Relaxed surfaces of Sr3NaNbO6 (R-3c)

Miller indices refer to the conventional cell with roughly a = 9.8 Å, c = 11.6 Å. A slab's termination, or an adsorbate's site, needn't be the most stable one. Unless it was free, the lattice is the bulk crystal's, which may come from another functional.

A (11-20) slab (6 Na, 6 Nb, 36 O and 18 Sr atoms), relaxed in r2SCAN+rVV10:
66
Lattice="6.8135 0 0 -0.3038 9.523 0 0 0 28.581" pbc="T T F"
O 0.302 5.794 7.828
O 2.649 8.49 7.828
Sr 0.787 0.691 7.909
Sr 2.468 4.07 7.909
Sr 4.882 7.142 8.209
O 2.957 1.77 8.515
O 0.298 2.991 8.515
O 5.434 0.012 8.776
O 4.634 4.75 8.776
Nb 3.482 0.025 9.328
Nb 6.586 4.736 9.328
Na 5.034 2.381 9.375
Na 1.476 7.142 9.364
O 1.709 4.845 10.054
O 1.242 9.439 10.054
O 6.203 6.458 10.36
O 3.562 7.826 10.36
Sr 1.627 2.381 10.898
O 3.963 1.037 11.025
O 6.105 3.724 11.025
Sr 3.928 5.451 11.175
Sr 5.836 8.833 11.175
Sr 0.512 5.46 12.526
Sr 2.439 8.824 12.526
O 0.469 1.086 12.672
O 2.785 3.675 12.672
Sr 5.034 2.381 12.856
O 2.83 6.442 13.278
O 0.121 7.843 13.278
O 5.154 4.863 13.67
O 4.611 9.421 13.67
Nb 0 0 14.291
Na 1.627 2.381 14.303
Nb 3.255 4.761 14.291
Na 4.882 7.142 14.278
O 1.899 0.102 14.911
O 1.356 4.66 14.911
O 6.388 1.68 15.303
O 3.68 3.081 15.303
Sr 1.476 7.142 15.725
O 3.724 5.848 15.909
O 6.04 8.437 15.909
Sr 4.071 0.699 16.055
Sr 5.997 4.063 16.055
Sr 0.674 0.69 17.406
Sr 2.581 4.072 17.406
O 0.404 5.799 17.556
O 2.547 8.486 17.556
Sr 4.882 7.142 17.683
O 2.948 1.697 18.221
O 0.307 3.065 18.221
O 5.268 0.084 18.527
O 4.801 4.678 18.527
Na 5.034 2.381 19.217
Na 1.476 7.142 19.206
Nb -0.077 4.787 19.253
Nb 3.028 9.498 19.253
O 1.875 4.773 19.805
O 1.076 9.511 19.805
O 6.212 6.532 20.066
O 3.553 7.753 20.066
Sr 1.627 2.381 20.372
Sr 4.042 5.453 20.672
Sr 5.723 8.832 20.672
O 3.861 1.033 20.753
O 6.207 3.729 20.753

A (10-11) slab (4 Na, 4 Nb, 24 O and 12 Sr atoms), relaxed in r2SCAN+rVV10 with the first 16 atoms held:
44
Lattice="6.8135 0 0 -0.1519 6.8118 0 0 0 28.2186" pbc="T T F"
O 6.086 0.155 11.505
Sr 0.223 4.737 12.307
O 3.375 1.126 12.499
O 4.852 3.535 12.638
Nb 2.951 3.018 13.008
O 1.051 2.5 13.378
O 2.527 4.909 13.517
Sr 5.679 1.299 13.709
O 6.63 5.88 14.51
Sr 2.272 0.274 14.71
Na 4.579 4.682 14.71
O 3.426 2.604 14.91
Sr 1.172 3.657 15.712
O 4.306 6.728 15.904
O 0.019 1.446 16.043
Nb 6.206 6.346 16.413
O 0.228 5.801 7.822
Na 4.847 4.489 7.851
Sr 2.473 0.615 8.123
O 3.358 2.815 8.289
Sr 1.334 3.822 9.008
O 4.464 6.735 9.063
O 0.284 1.535 9.206
Nb 6.37 6.477 9.465
O 5.906 4.55 10.035
Sr 4.775 2.355 10.222
O 1.49 6.112 10.2
O 2.437 3.426 11.196
Na 1.3 1.289 11.321
Sr 3.689 5.735 11.263
O 5.718 4.453 16.909
Sr 4.582 2.247 16.983
O 1.258 5.973 16.998
O 2.442 3.333 17.804
Na 1.188 1.12 18.156
Sr 3.439 5.786 18.184
O 5.927 0.036 18.416
Sr -0.086 4.639 19.175
O 3.325 1.173 19.351
Nb 2.651 3.043 19.63
O 4.605 3.498 19.83
O 0.851 2.408 20.038
O 2.171 4.803 20.122
Sr 5.515 1.365 20.351

A (01-12) slab (6 Na, 6 Nb, 36 O and 18 Sr atoms), relaxed in r2SCAN+rVV10:
66
Lattice="6.8135 0 0 0 9.7426 0 0 0 29.6844" pbc="T T F"
Na 5.115 0.275 7.673
Sr 4.908 6.181 8.004
O 0.157 1.171 8.507
O 3.776 3.868 8.462
O 5.872 8.195 8.896
O 2.838 6.485 8.992
Sr 2.385 1.762 9.515
Sr 5.797 3.099 9.667
O 4.589 0.707 9.905
O 1.227 4.199 9.971
Nb 3.03 4.854 10.012
Nb 6.578 9.708 10.002
O 5.12 5.508 10.209
O 1.565 9.116 10.257
Sr 3.777 8.066 10.746
Sr 0.409 6.635 10.782
O 0.178 1.6 11.223
O 3.594 3.258 11.187
O 2.695 5.876 11.718
O 6.038 8.746 11.709
Na 4.723 4.904 12.434
Na 1.276 0.005 12.494
Sr 4.753 1.394 12.47
Sr 1.356 3.441 12.512
O 6.81 5.871 13.156
O 3.366 8.756 13.153
O 2.484 1.632 13.787
O 5.897 3.248 13.774
Sr 2.276 6.594 14.126
Sr 5.674 8.017 14.119
O 4.456 5.502 14.723
O 1.041 9.122 14.744
Nb 2.951 0 14.842
Nb 6.358 4.871 14.842
O 4.861 0.621 14.94
O 1.446 4.241 14.961
Sr 0.229 1.726 15.566
Sr 3.626 3.149 15.558
O 0.005 6.495 15.911
O 3.419 8.111 15.897
O 2.537 0.986 16.531
O 5.906 3.872 16.529
Sr 4.546 6.302 17.172
Sr 1.149 8.349 17.214
Na 4.626 9.737 17.19
Na 1.179 4.839 17.251
O 6.678 0.997 17.976
O 3.208 3.867 17.967
O 2.308 6.485 18.498
O 5.724 8.143 18.461
Sr 2.126 1.676 18.939
Sr 5.493 3.108 18.902
O 4.337 0.626 19.428
O 0.782 4.235 19.476
Nb 6.138 0.035 19.683
Nb 2.873 4.889 19.672
O 4.675 5.544 19.713
O 1.313 9.036 19.779
Sr 0.106 6.644 20.018
Sr 3.517 7.981 20.17
O 3.064 3.258 20.692
O 0.031 1.548 20.789
O 2.126 5.875 21.222
O 5.746 8.572 21.177
Sr 0.995 3.561 21.68
Na 0.787 9.467 22.012

A (10-10) slab (8 Na, 8 Nb, 48 O and 24 Sr atoms), relaxed in r2SCAN+rVV10:
88
Lattice="9.7426 0 0 0 11.5353 0 0 0 26.4403" pbc="T T F"
O 9.388 1.126 8.033
O 0.355 6.894 8.033
O 3.625 4.245 8.207
O 6.118 10.013 8.207
Na 5.017 2.578 8.529
Na 4.726 8.346 8.529
O 6.382 4.615 8.695
O 3.36 10.383 8.695
Sr 1.775 0.941 8.841
Sr 7.968 6.709 8.841
Sr 1.451 5.063 8.883
Sr 8.291 10.83 8.883
Sr 8.193 2.806 9.039
Sr 1.549 8.573 9.039
O 6.472 0.99 9.254
Nb 4.699 5.37 9.263
O 3.27 6.758 9.254
Nb 5.044 11.138 9.263
O 3.932 1.156 10.089
O 5.81 6.924 10.089
O 8.985 5.016 10.337
O 0.758 10.784 10.337
O 1.006 2.81 10.355
O 8.737 8.578 10.355
O 4.423 4.606 10.922
O 5.319 10.374 10.922
O 8.153 2.669 11.585
O 1.589 8.437 11.585
Nb 0.062 3.832 11.742
Nb 9.681 9.599 11.742
Na 9.724 0.952 11.797
Sr 6.715 4.82 11.751
Na 0.019 6.719 11.797
Sr 3.027 10.588 11.751
Sr 6.325 1.006 11.895
Sr 3.169 2.815 11.875
Sr 3.418 6.774 11.895
Sr 6.573 8.583 11.875
O 1.623 5.034 11.978
O 8.12 10.802 11.978
O 0.766 2.664 13.183
O 8.799 4.942 13.167
O 8.976 8.432 13.183
O 0.944 10.709 13.167
O 3.927 0.826 13.273
O 5.638 3.104 13.258
O 5.815 6.594 13.273
O 4.105 8.871 13.258
O 6.494 0.734 14.462
Sr 1.453 4.761 14.546
O 3.248 6.501 14.462
Sr 8.289 10.529 14.546
Sr 8.04 2.952 14.565
Na 4.852 4.816 14.643
Sr 1.702 8.72 14.565
Na 4.89 10.584 14.643
Sr 1.844 0.948 14.69
Nb 4.933 1.936 14.698
Sr 7.899 6.715 14.69
Nb 4.81 7.704 14.698
O 3.282 3.098 14.856
O 6.461 8.866 14.856
O 9.295 1.162 15.518
O 0.448 6.929 15.518
O 4.114 0.751 16.103
O 5.877 2.958 16.085
O 5.629 6.519 16.103
O 3.866 8.725 16.085
O 8.804 4.611 16.352
O 0.939 10.379 16.352
Nb 9.57 0.397 17.177
O 1.601 4.777 17.186
Nb 0.173 6.165 17.177
O 8.142 10.545 17.186
Sr 3.322 2.962 17.401
Sr 6.42 8.73 17.401
Sr 6.323 0.705 17.557
Sr 6.646 4.826 17.599
Sr 3.42 6.473 17.557
Sr 3.096 10.594 17.599
O 1.511 1.152 17.745
O 8.232 6.92 17.745
Na 0.146 3.189 17.911
Na 9.597 8.957 17.911
O 8.496 1.523 18.233
O 1.247 7.29 18.233
O 4.517 4.642 18.407
O 5.226 10.409 18.407
